Relaxed structures from a DFT study of these cases:
- the reaction Y* + H(Me2amd)(g) → Y(Me2amd)* + H* (on O) (Me2amd = N,N'-dimethylacetamidinate) at a top Y atom (originally bonded to 5 O) on bare bixbyite Y2O3(111)
- a top Y atom (originally bonded to 5 O) carrying 1 Me2amd (the surface has 1 H on its O atoms; Me2amd = N,N'-dimethylacetamidinate) on bare bixbyite Y2O3(111)

They can include metastable forms and reference structures, such as a clean host or a free molecule. Learned potentials proposed many of the starting structures, and made any amorphous part.

A slab (C4H10N2O72Y48), relaxed in r2SCAN+rVV10 with the first 40 atoms held:
136
Lattice="14.9658 0 0 -7.4829 12.9608 0 0 0 27.5" pbc="T T F"
O -0.028 6.558 6
O -1.793 9.699 6
O 1.81 9.658 6
O 3.585 6.307 6.317
O -3.818 6.697 6.316
O 0.222 12.912 6.317
O 9.199 3.11 6.449
O 7.665 6.412 6.45
O 10.955 0.029 6.457
O 5.573 3.434 6.451
O 2.027 3.454 6.459
O 9.457 9.473 6.458
Y -0.003 8.639 6.75
Y 7.278 2.026 6.811
Y 9.565 5.29 6.811
Y 5.596 5.64 6.811
Y -1.866 5.791 6.893
Y 3.394 8.45 6.894
Y -1.538 11.675 6.894
Y 11.103 2.109 7.04
Y 3.754 2.286 7.041
Y 1.62 5.534 7.039
Y 7.582 8.562 7.041
Y -3.504 8.785 7.039
Y 1.873 11.597 7.039
Y 0.318 2.337 7.259
Y -5.621 11.512 7.259
Y 5.294 12.068 7.259
O 1.976 0.774 7.368
O 13.301 1.325 7.368
O 7.161 10.857 7.368
O 5.379 0.816 7.641
O 11.563 4.25 7.64
O 5.496 7.889 7.642
O -0.355 4.382 7.806
O 3.86 10.463 7.805
O -3.515 11.071 7.805
O -1.696 7.598 8.076
O 1.743 7.694 8.076
O -0.058 10.624 8.076
O 7.548 2.288 8.978
O 5.679 5.289 8.969
O 9.205 5.409 8.975
O 11.005 1.909 9.208
O 3.615 2.474 9.208
O 7.821 8.569 9.212
O 1.986 5.135 9.345
O -4.051 8.655 9.363
O -5.799 11.646 9.438
O 2.045 12.134 9.355
O 5.512 12.153 9.446
O 0.275 2.103 9.452
Y 2.137 0.874 9.832
Y 5.602 1.323 9.836
Y 11.003 4.166 9.805
Y 5.85 7.453 9.804
Y 7.175 10.664 9.824
Y 13.108 1.392 9.875
Y -0.006 4.32 10
Y 7.475 4.315 10.021
Y -3.74 10.801 10.018
Y 3.737 10.796 10.016
Y 9.116 1.195 10.214
Y 3.937 4.479 10.183
Y 1.818 7.235 10.198
Y 9.38 7.295 10.224
Y -2.144 7.766 10.2
Y 0.312 10.94 10.213
O -0.302 6.524 10.607
O 1.986 9.438 10.604
O -1.689 9.945 10.591
O -2.013 3.51 10.684
O 5.453 9.46 10.67
O -3.438 12.942 10.689
O 11.336 6.151 10.824
O 3.953 6.741 10.808
O 7.195 0.058 10.87
O 5.702 3.265 10.99
O 9.284 3.401 11.063
O 7.405 6.357 11.062
O 1.682 1.024 11.961
O 13.106 0.974 12.039
O 7.546 10.966 11.954
O 0.333 4.241 12.231
O -3.957 10.535 12.244
O 3.634 11.11 12.234
O 9.581 0.871 12.324
O 3.365 4.376 12.355
O 9.586 7.803 12.402
O 0.318 10.702 12.619
O 1.647 7.302 12.688
O -1.988 7.856 12.69
Y -0.337 6.304 12.78
Y 2.185 9.521 12.798
Y -1.843 10.099 12.773
Y -1.542 3.099 12.931
Y 11.195 6.332 12.992
Y 3.845 6.514 12.975
Y 5.629 9.962 12.971
Y -3.949 12.809 13.005
Y 7.552 0.031 13.113
Y 1.866 2.827 13.134
Y 9.032 9.922 13.14
Y 5.34 3.353 13.156
Y 7.682 6.596 13.226
Y 11.452 0.039 13.29
O 7.196 2.247 13.282
Y 9.239 2.948 13.257
Y 7.462 12.938 13.279
O -2.046 5.142 13.582
O 9.379 5.172 13.634
O 5.749 5.516 13.578
O 4.028 8.58 13.561
O -1.908 12.146 13.587
O 3.788 1.938 13.742
O 7.277 8.672 13.723
O 0.025 2.067 14.04
O 11.447 2.363 13.992
O -5.692 11.901 14.03
O 5.687 11.873 14.052
H 11.455 2.586 14.929
H 3.206 10.517 14.95
N 2.166 12.339 14.962
N 8.893 1.504 15.355
H 1.477 10.353 15.396
C 2.375 10.998 15.481
H 8.237 3.456 15.736
C 9.033 0.264 15.776
C 8.193 2.461 16.197
H 7.128 2.231 16.323
H 2.675 10.961 16.533
H 0.547 11.789 17.039
C 1.01 12.772 17.114
H 8.644 2.565 17.19
H 7.759 0.504 17.513
H 1.824 12.69 17.84

A slab (C4H10N2O72Y48), relaxed in r2SCAN+rVV10 with the first 40 atoms held:
136
Lattice="14.9658 0 0 -7.4829 12.9608 0 0 0 27.5" pbc="T T F"
O -0.028 6.558 6
O -1.793 9.699 6
O 1.81 9.658 6
O 3.585 6.307 6.317
O -3.818 6.697 6.316
O 0.222 12.912 6.317
O 9.199 3.11 6.449
O 7.665 6.412 6.45
O 10.955 0.029 6.457
O 5.573 3.434 6.451
O 2.027 3.454 6.459
O 9.457 9.473 6.458
Y -0.003 8.639 6.75
Y 7.278 2.026 6.811
Y 9.565 5.29 6.811
Y 5.596 5.64 6.811
Y -1.866 5.791 6.893
Y 3.394 8.45 6.894
Y -1.538 11.675 6.894
Y 11.103 2.109 7.04
Y 3.754 2.286 7.041
Y 1.62 5.534 7.039
Y 7.582 8.562 7.041
Y -3.504 8.785 7.039
Y 1.873 11.597 7.039
Y 0.318 2.337 7.259
Y -5.621 11.512 7.259
Y 5.294 12.068 7.259
O 1.976 0.774 7.368
O 13.301 1.325 7.368
O 7.161 10.857 7.368
O 5.379 0.816 7.641
O 11.563 4.25 7.64
O 5.496 7.889 7.642
O -0.355 4.382 7.806
O 3.86 10.463 7.805
O -3.515 11.071 7.805
O -1.696 7.598 8.076
O 1.743 7.694 8.076
O -0.058 10.624 8.076
O 7.548 2.288 8.978
O 5.679 5.289 8.969
O 9.206 5.408 8.975
O 11.005 1.909 9.208
O 3.614 2.474 9.207
O 7.821 8.569 9.212
O 1.986 5.135 9.345
O -4.051 8.655 9.363
O -5.799 11.646 9.438
O 2.045 12.134 9.355
O 5.512 12.153 9.446
O 0.275 2.103 9.452
Y 2.137 0.874 9.832
Y 5.602 1.323 9.835
Y 11.003 4.165 9.805
Y 5.85 7.452 9.804
Y 7.176 10.664 9.824
Y 13.108 1.392 9.875
Y -0.006 4.32 10
Y 7.475 4.314 10.021
Y -3.739 10.801 10.018
Y 3.737 10.796 10.016
Y 9.117 1.194 10.214
Y 3.937 4.479 10.182
Y 1.818 7.236 10.198
Y 9.38 7.295 10.224
Y -2.144 7.766 10.2
Y 0.311 10.94 10.213
O -0.302 6.524 10.607
O 1.986 9.438 10.605
O -1.689 9.944 10.591
O -2.013 3.51 10.684
O 5.454 9.46 10.67
O -3.438 12.942 10.689
O 11.336 6.151 10.824
O 3.953 6.741 10.808
O 7.195 0.058 10.869
O 5.701 3.265 10.989
O 9.284 3.4 11.064
O 7.405 6.357 11.062
O 1.681 1.024 11.961
O 13.106 0.974 12.039
O 7.547 10.966 11.954
O 0.333 4.241 12.231
O -3.957 10.535 12.244
O 3.635 11.11 12.234
O 9.581 0.87 12.325
O 3.365 4.376 12.355
O 9.586 7.803 12.403
O 0.318 10.703 12.62
O 1.647 7.303 12.688
O -1.988 7.856 12.69
Y -0.337 6.304 12.78
Y 2.185 9.522 12.799
Y -1.843 10.099 12.774
Y -1.542 3.099 12.931
Y 11.195 6.331 12.992
Y 3.844 6.515 12.975
Y 5.63 9.962 12.97
Y -3.95 12.809 13.005
Y 7.55 0.032 13.113
Y 1.865 2.827 13.134
Y 9.032 9.921 13.14
Y 5.339 3.353 13.155
Y 7.682 6.595 13.226
Y 11.452 0.039 13.291
O 7.194 2.247 13.277
Y 9.238 2.947 13.257
Y 7.462 12.938 13.279
O -2.046 5.141 13.583
O 9.378 5.171 13.634
O 5.748 5.516 13.578
O 4.028 8.58 13.56
O -1.909 12.147 13.587
O 3.788 1.939 13.742
O 7.277 8.671 13.723
O 0.025 2.067 14.04
O 11.445 2.363 13.993
O -5.691 11.9 14.03
O 5.688 11.872 14.052
H 11.458 2.589 14.929
H 3.229 10.518 14.955
N 2.178 12.332 14.964
N 8.881 1.491 15.349
H 1.504 10.341 15.407
C 2.397 10.995 15.488
H 8.216 3.438 15.738
C 9.026 0.25 15.77
C 8.168 2.439 16.19
H 7.102 2.206 16.299
H 2.7 10.964 16.539
H 0.597 11.743 17.045
C 0.987 12.758 17.102
H 8.605 2.534 17.19
H 7.674 0.449 17.449
H 1.775 12.76 17.86

A slab (C4H10N2O72Y48), relaxed in r2SCAN+rVV10 with the first 40 atoms held:
136
Lattice="14.9658 0 0 -7.4829 12.9608 0 0 0 27.5" pbc="T T F"
O -0.028 6.558 6
O -1.793 9.699 6
O 1.81 9.658 6
O 3.585 6.307 6.317
O -3.818 6.697 6.316
O 0.222 12.912 6.317
O 9.199 3.11 6.449
O 7.665 6.412 6.45
O 10.955 0.029 6.457
O 5.573 3.434 6.451
O 2.027 3.454 6.459
O 9.457 9.473 6.458
Y -0.003 8.639 6.75
Y 7.278 2.026 6.811
Y 9.565 5.29 6.811
Y 5.596 5.64 6.811
Y -1.866 5.791 6.893
Y 3.394 8.45 6.894
Y -1.538 11.675 6.894
Y 11.103 2.109 7.04
Y 3.754 2.286 7.041
Y 1.62 5.534 7.039
Y 7.582 8.562 7.041
Y -3.504 8.785 7.039
Y 1.873 11.597 7.039
Y 0.318 2.337 7.259
Y -5.621 11.512 7.259
Y 5.294 12.068 7.259
O 1.976 0.774 7.368
O 13.301 1.325 7.368
O 7.161 10.857 7.368
O 5.379 0.816 7.641
O 11.563 4.25 7.64
O 5.496 7.889 7.642
O -0.355 4.382 7.806
O 3.86 10.463 7.805
O -3.515 11.071 7.805
O -1.696 7.598 8.076
O 1.743 7.694 8.076
O -0.058 10.624 8.076
O 7.548 2.288 8.977
O 5.679 5.289 8.969
O 9.206 5.409 8.975
O 11.005 1.909 9.208
O 3.615 2.474 9.208
O 7.821 8.57 9.212
O 1.987 5.135 9.345
O -4.051 8.655 9.363
O -5.799 11.646 9.438
O 2.045 12.134 9.355
O 5.512 12.153 9.446
O 0.275 2.103 9.452
Y 2.137 0.874 9.832
Y 5.602 1.323 9.836
Y 11.003 4.166 9.805
Y 5.85 7.453 9.805
Y 7.175 10.664 9.824
Y 13.108 1.393 9.875
Y -0.006 4.32 10
Y 7.475 4.315 10.02
Y -3.74 10.801 10.018
Y 3.736 10.796 10.016
Y 9.117 1.195 10.214
Y 3.937 4.479 10.183
Y 1.818 7.235 10.198
Y 9.38 7.295 10.224
Y -2.144 7.766 10.2
Y 0.312 10.941 10.213
O -0.302 6.524 10.607
O 1.986 9.438 10.604
O -1.689 9.945 10.591
O -2.013 3.51 10.684
O 5.453 9.46 10.67
O -3.438 12.942 10.689
O 11.337 6.152 10.824
O 3.953 6.741 10.808
O 7.195 0.058 10.87
O 5.702 3.265 10.99
O 9.284 3.402 11.062
O 7.405 6.357 11.062
O 1.682 1.024 11.961
O 13.106 0.974 12.039
O 7.546 10.966 11.954
O 0.333 4.241 12.231
O -3.957 10.535 12.244
O 3.633 11.11 12.234
O 9.581 0.871 12.324
O 3.365 4.376 12.355
O 9.586 7.803 12.402
O 0.318 10.703 12.62
O 1.647 7.302 12.687
O -1.987 7.857 12.69
Y -0.337 6.304 12.78
Y 2.184 9.521 12.798
Y -1.843 10.099 12.773
Y -1.542 3.099 12.932
Y 11.195 6.332 12.992
Y 3.845 6.515 12.976
Y 5.629 9.963 12.971
Y -3.95 12.809 13.005
Y 7.551 0.031 13.113
Y 1.866 2.827 13.134
Y 9.032 9.922 13.14
Y 5.34 3.353 13.156
Y 7.682 6.596 13.226
Y 11.452 0.04 13.29
O 7.196 2.246 13.283
Y 9.24 2.949 13.257
Y 7.462 12.939 13.279
O -2.046 5.142 13.582
O 9.379 5.173 13.633
O 5.749 5.516 13.578
O 4.027 8.58 13.561
O -1.909 12.146 13.587
O 3.788 1.939 13.742
O 7.277 8.672 13.723
O 0.026 2.067 14.04
O 11.447 2.363 13.991
O -5.692 11.901 14.03
O 5.687 11.873 14.052
H 11.451 2.583 14.928
H 3.198 10.52 14.949
N 2.169 12.348 14.964
N 8.899 1.515 15.36
H 1.468 10.365 15.394
C 2.37 11.005 15.481
H 8.225 3.463 15.726
C 9.039 0.274 15.78
C 8.198 2.474 16.2
H 7.137 2.233 16.341
H 2.669 10.963 16.532
H 0.493 11.829 17.023
C 1.021 12.779 17.119
H 8.66 2.595 17.186
H 7.827 0.542 17.56
H 1.845 12.616 17.818

A slab (C4H10N2O72Y48), relaxed in r2SCAN+rVV10 with the first 40 atoms held:
136
Lattice="14.9658 0 0 -7.4829 12.9608 0 0 0 27.5" pbc="T T F"
O -0.028 6.558 6
O -1.793 9.699 6
O 1.81 9.658 6
O 3.585 6.307 6.317
O -3.818 6.697 6.316
O 0.222 12.912 6.317
O 9.199 3.11 6.449
O 7.665 6.412 6.45
O 10.955 0.029 6.457
O 5.573 3.434 6.451
O 2.027 3.454 6.459
O 9.457 9.473 6.458
Y -0.003 8.639 6.75
Y 7.278 2.026 6.811
Y 9.565 5.29 6.811
Y 5.596 5.64 6.811
Y -1.866 5.791 6.893
Y 3.394 8.45 6.894
Y -1.538 11.675 6.894
Y 11.103 2.109 7.04
Y 3.754 2.286 7.041
Y 1.62 5.534 7.039
Y 7.582 8.562 7.041
Y -3.504 8.785 7.039
Y 1.873 11.597 7.039
Y 0.318 2.337 7.259
Y -5.621 11.512 7.259
Y 5.294 12.068 7.259
O 1.976 0.774 7.368
O 13.301 1.325 7.368
O 7.161 10.857 7.368
O 5.379 0.816 7.641
O 11.563 4.25 7.64
O 5.496 7.889 7.642
O -0.355 4.382 7.806
O 3.86 10.463 7.805
O -3.515 11.071 7.805
O -1.696 7.598 8.076
O 1.743 7.694 8.076
O -0.058 10.624 8.076
O 7.536 2.295 8.975
O 5.685 5.291 8.967
O 9.202 5.408 8.975
O 11.008 1.901 9.206
O 3.603 2.478 9.205
O 7.826 8.568 9.207
O 2.044 12.13 9.345
O 0.278 2.11 9.446
O 1.98 5.136 9.353
O -4.051 8.66 9.367
O -5.803 11.655 9.44
O 5.518 12.154 9.441
Y 2.132 0.884 9.827
Y 5.602 1.324 9.835
Y 10.99 4.159 9.805
Y 5.855 7.452 9.802
Y 7.174 10.656 9.804
Y 13.119 1.393 9.86
Y -0.006 4.317 10.011
Y 7.484 4.306 10.038
Y -3.737 10.804 10.021
Y 3.736 10.806 10.022
Y 9.106 1.186 10.209
Y 3.945 4.488 10.161
Y 1.818 7.245 10.201
Y 9.384 7.292 10.221
Y -2.144 7.766 10.203
Y 0.31 10.946 10.215
O -0.298 6.515 10.614
O 1.992 9.443 10.611
O -1.692 9.948 10.588
O -2.027 3.514 10.687
O 5.466 9.462 10.666
O -3.463 12.958 10.706
O 7.167 0.052 10.846
O 11.336 6.151 10.823
O 3.954 6.744 10.8
O 5.689 3.272 10.979
O 9.292 3.383 11.054
O 7.408 6.361 11.061
O 7.57 10.954 11.942
O 13.263 0.962 12.006
O 1.65 1.093 11.978
O -3.953 10.543 12.245
O 3.666 11.114 12.229
O 9.548 0.778 12.286
O 0.315 4.202 12.27
O 3.364 4.376 12.341
O 9.592 7.812 12.397
O 0.315 10.702 12.619
O 1.656 7.308 12.693
O -1.979 7.864 12.683
Y -0.333 6.307 12.783
Y 2.2 9.558 12.805
Y -1.832 10.104 12.774
Y -1.712 3.116 12.911
Y 11.189 6.334 12.994
Y 3.848 6.53 12.966
Y 5.626 9.971 12.962
Y -3.932 12.813 13.01
Y 7.557 0.06 13.124
Y 1.93 2.886 13.097
Y 5.383 3.357 13.148
Y 9.051 9.901 13.147
O 7.21 2.255 13.226
Y 7.686 6.59 13.224
Y 7.469 12.855 13.161
Y 11.46 0.129 13.291
Y 9.351 2.918 13.27
O -2.04 5.172 13.583
O 9.378 5.182 13.609
O 5.746 5.52 13.572
O 4.044 8.581 13.554
O -1.92 12.149 13.598
O 3.792 1.963 13.749
O 11.417 2.336 13.714
O 7.285 8.677 13.721
O -5.689 11.909 14.014
O 5.727 11.898 14.031
O 0.029 2.079 14.256
H 3.385 10.434 14.963
N 2.291 12.219 14.976
H -0.14 2.003 15.199
N 8.762 1.286 15.257
H 1.685 10.223 15.477
C 2.564 10.902 15.515
H 8.054 3.223 15.629
C 9.061 0.096 15.748
C 8.072 2.239 16.112
H 7.021 1.98 16.296
H 2.894 10.897 16.559
H 8.57 2.377 17.077
H 0.73 11.594 17.087
C 1.103 12.618 17.115
H 7.798 0.297 17.498
H 1.932 12.636 17.827
